Relaxed crystal structures

Ca7Tl3N2 (Cmmm), relaxed in r2SCAN:
{"group": "Cmmm", "cell": {"a": 4.92, "b": 24.784, "c": 4.82}, "sites": [["Ca", "2a", 0, 0, 0], ["Ca", "4i", 0, 0.1965, 0], ["Ca", "4i", 0, 0.3998, 0], ["Ca", "4j", 0, 0.0987, 0.5], ["Tl", "2c", 0.5, 0, 0.5], ["Tl", "4j", 0, 0.2936, 0.5], ["N", "4i", 0, 0.1028, 0]]}

Ca7Bi3N2 (Cmmm), relaxed in r2SCAN:
{"group": "Cmmm", "cell": {"a": 4.91, "b": 25.438, "c": 4.812}, "sites": [["Ca", "2a", 0, 0, 0], ["Ca", "4i", 0, 0.1915, 0], ["Ca", "4i", 0, 0.4034, 0], ["Ca", "4j", 0, 0.096, 0.5], ["Bi", "2c", 0.5, 0, 0.5], ["Bi", "4j", 0, 0.3119, 0.5], ["N", "4i", 0, 0.0968, 0]]}

LaNi2AsN (Cmcm), relaxed in r2SCAN:
{"group": "Cmcm", "cell": {"a": 3.702, "b": 11.374, "c": 6.919}, "sites": [["La", "4c", 0, 0.4616, 0.25], ["Ni", "8f", 0, 0.1689, 0.0533], ["As", "4c", 0, 0.7319, 0.25], ["N", "4a", 0, 0, 0]]}
